Relaxed surfaces of YBiO3 (R-3)

Miller indices refer to the conventional cell with roughly a = 5.8 Å, c = 17.7 Å. A slab's termination, or an adsorbate's site, needn't be the most stable one. Unless it was free, the lattice is the bulk crystal's, which may come from another functional.

A (0001) slab (6 Bi, 18 O and 6 Y atoms), relaxed in r2SCAN:
30
Lattice="5.7627 0 0 -2.8814 4.9907 0 0 0 31.6173" pbc="T T F"
Bi 0 0 7.657
O 1.859 0.019 8.608
O 4.817 1.601 8.608
O 1.968 3.371 8.608
Y 0 3.327 9.718
Y 2.881 1.664 9.819
O 0.929 1.663 10.961
O -1.905 3.355 10.961
O 0.977 4.963 10.961
Bi 0 0 11.901
Bi 0 3.327 13.675
O -0.907 1.662 14.623
O 1.896 3.374 14.623
O -0.989 4.946 14.623
Y 2.881 1.664 15.711
Y 0 0 15.906
O 3.789 0.002 16.995
O 0.989 1.709 16.995
O 3.867 3.28 16.995
Bi 0 3.327 17.942
Bi 2.881 1.664 19.716
O 1.953 0 20.656
O -0.977 1.691 20.656
O 1.905 3.299 20.656
Y 0 0 21.799
Y 0 3.327 21.899
O 3.827 0.063 23.01
O 1.022 1.645 23.01
O 3.795 3.283 23.01
Bi 2.881 1.664 23.96

A (2-1-13) slab (10 Bi, 30 O and 10 Y atoms), relaxed in r2SCAN:
50
Lattice="6.8798 0 0 2.4135 9.6851 0 0 0 27.5412" pbc="T T F"
Bi 4.683 9.001 7.938
O 6.754 5.131 8.192
O 5.963 1.798 8.442
Y 7.576 3.26 8.616
O 6.684 8.523 8.644
Y 8.07 6.603 8.792
O 3.322 7.762 8.943
O 2.088 1.129 8.966
O 2.469 4.66 9.002
Bi 4.95 0.691 9.812
Bi 4.181 4.24 10.107
O 7.4 3.284 10.809
O 6.638 0.027 10.957
O 8.136 6.561 10.963
Y 1.563 1.321 11.201
Y 3.241 7.752 11.213
O 3.457 2.647 11.404
O 4.192 5.762 11.586
O 5.04 9.038 11.611
Bi 7.341 4.951 12.134
Bi 6.68 8.555 12.868
O 1.445 1.423 13.445
O 2.106 4.539 13.406
O 2.937 7.852 13.467
Y 3.362 2.619 13.667
Y 3.878 5.863 13.874
O 4.303 0.63 14.074
O 5.135 3.943 14.135
O 5.795 7.06 14.096
Bi 2.974 9.613 14.674
Bi 6.78 3.532 15.408
O 4.614 9.129 15.93
O 3.049 2.72 15.956
O 3.784 5.835 16.137
Y 3.999 0.73 16.329
Y 5.677 7.161 16.34
O 5.985 1.921 16.578
O 7.482 8.456 16.584
O 6.72 5.198 16.732
Bi 3.06 4.242 17.434
Bi 2.291 7.791 17.729
O 4.771 3.822 18.539
O 3.918 0.721 18.598
O 5.152 7.353 18.575
Y 6.05 1.879 18.749
Y 6.544 5.222 18.925
O 2.97 9.645 18.897
O 8.157 6.684 19.099
O 7.367 3.351 19.35
Bi 4.972 9.167 19.603

A (10-11) slab (10 Bi, 30 O and 10 Y atoms), relaxed in r2SCAN:
50
Lattice="5.7627 0 0 -2.8814 6.2473 0 0 0 39.8951" pbc="T T F"
Bi 0.413 0.076 8.604
O 3.379 4.317 8.957
O 4.553 0.551 9.8
O 1.809 0.759 10.049
Y 3.315 2.638 10.301
O -0.445 3.278 11.001
Y 0.308 5.393 11.095
O 2.192 4.19 11.662
Bi 0.145 1.489 12.05
O 3.708 1.33 12.28
O -1.017 5.48 12.886
Bi 3.121 4.247 13.53
O 1.068 1.998 14.049
Y 2.897 0.634 14.267
O 2.047 5.875 14.39
O 3.823 2.161 15.695
Y 0.049 1.163 15.856
O -0.97 6.112 16.184
Bi 2.896 3.49 17.052
O 1.007 2.585 17.316
O 4.799 0.239 17.746
Bi 0.009 5.604 18.007
O 3.875 2.95 18.83
Y 0.004 1.703 19.156
O 1.979 0.66 19.405
O 0.902 3.327 20.49
Y 2.878 2.284 20.739
O 4.769 1.037 21.065
Bi -0.009 4.63 21.888
O 3.845 3.747 22.149
O 1.875 1.402 22.579
Bi -0.015 0.497 22.843
O 0.97 4.122 23.711
Y 2.832 2.824 24.039
O 4.821 1.826 24.2
O 3.716 4.36 25.505
Y -0.016 3.353 25.628
O 1.814 1.989 25.846
Bi 2.642 5.987 26.365
O 1.017 4.755 27.009
O -0.827 2.657 27.615
Bi 2.737 2.498 27.845
O -2.192 6.044 28.233
Y -0.308 4.841 28.8
O 3.327 0.709 28.894
Y -0.434 1.349 29.594
O 1.072 3.228 29.846
O 4.091 3.436 30.096
O 2.384 5.917 30.938
Bi 2.469 3.911 31.291

A (01-15) slab (14 Bi, 42 O and 14 Y atoms), relaxed in r2SCAN:
70
Lattice="5.7627 0 0 2.8814 10.2688 0 0 0 38.1778" pbc="T T F"
Bi 5.754 2.928 8.857
O 4.758 4.656 9.353
O 1.564 3.914 9.731
Y 2.976 5.454 10.231
O 5.324 2.221 10.718
O 3.661 7.445 10.885
Bi 5.568 8.421 11.204
Y 5.862 4.384 11.589
O 7.045 6.245 11.563
O 4.681 10.189 11.959
O 3.758 4.711 12.14
O 7.434 9.362 12.446
Y 5.755 1.012 12.517
Bi 2.66 7.435 12.881
O 0.977 3.062 13.069
O 5.281 7.809 13.28
O 3.959 1.697 13.758
Bi 2.893 3.683 13.865
Y 5.771 10.067 13.929
O 1.829 5.849 14.638
O 0.82 0.204 14.691
Y 5.769 6.869 15.302
O 6.822 8.916 15.542
O 4.707 4.869 15.579
Bi 5.761 2.997 15.865
O 3.828 7.686 16.202
Bi 2.874 9.547 16.383
O 1.936 3.586 16.594
Y 2.834 5.718 16.631
O 6.614 6.368 17.456
O 4.829 2.246 17.642
Y 2.891 2.955 18.521
O 3.865 5.037 18.534
O 1.915 0.925 18.719
Bi 5.769 9.338 18.946
Bi 5.757 5.624 19.232
O 6.729 3.768 19.459
O 7.661 9.925 19.643
Y 5.753 1.738 19.657
O 3.815 2.447 20.535
O 4.911 8.593 20.722
Y 2.929 9.243 21.547
O 0.945 1.107 21.584
Bi 2.889 5.414 21.795
O 7.697 7.276 21.976
Bi 2.883 1.696 22.313
O 4.704 6.046 22.636
O 6.818 10.092 22.599
Y 5.757 8.092 22.876
O 2.061 4.488 23.487
O 3.934 9.113 23.54
Y 5.755 4.894 24.249
Bi 5.751 1.01 24.313
O 4.685 2.996 24.42
O 6.244 7.152 24.898
O 1.905 1.631 25.108
Bi 3.103 7.527 25.297
Y 2.889 3.681 25.66
O 4.092 5.599 25.732
O 7.767 10.251 26.038
O 6.844 4.772 26.218
Y 2.782 0.309 26.589
O 4.481 8.716 26.615
Bi 5.958 6.541 26.974
O 7.865 7.516 27.292
O 3.32 2.472 27.46
Y 2.786 9.507 27.946
O 1.318 0.779 28.447
O 3.886 0.037 28.825
Bi 2.89 1.765 29.321
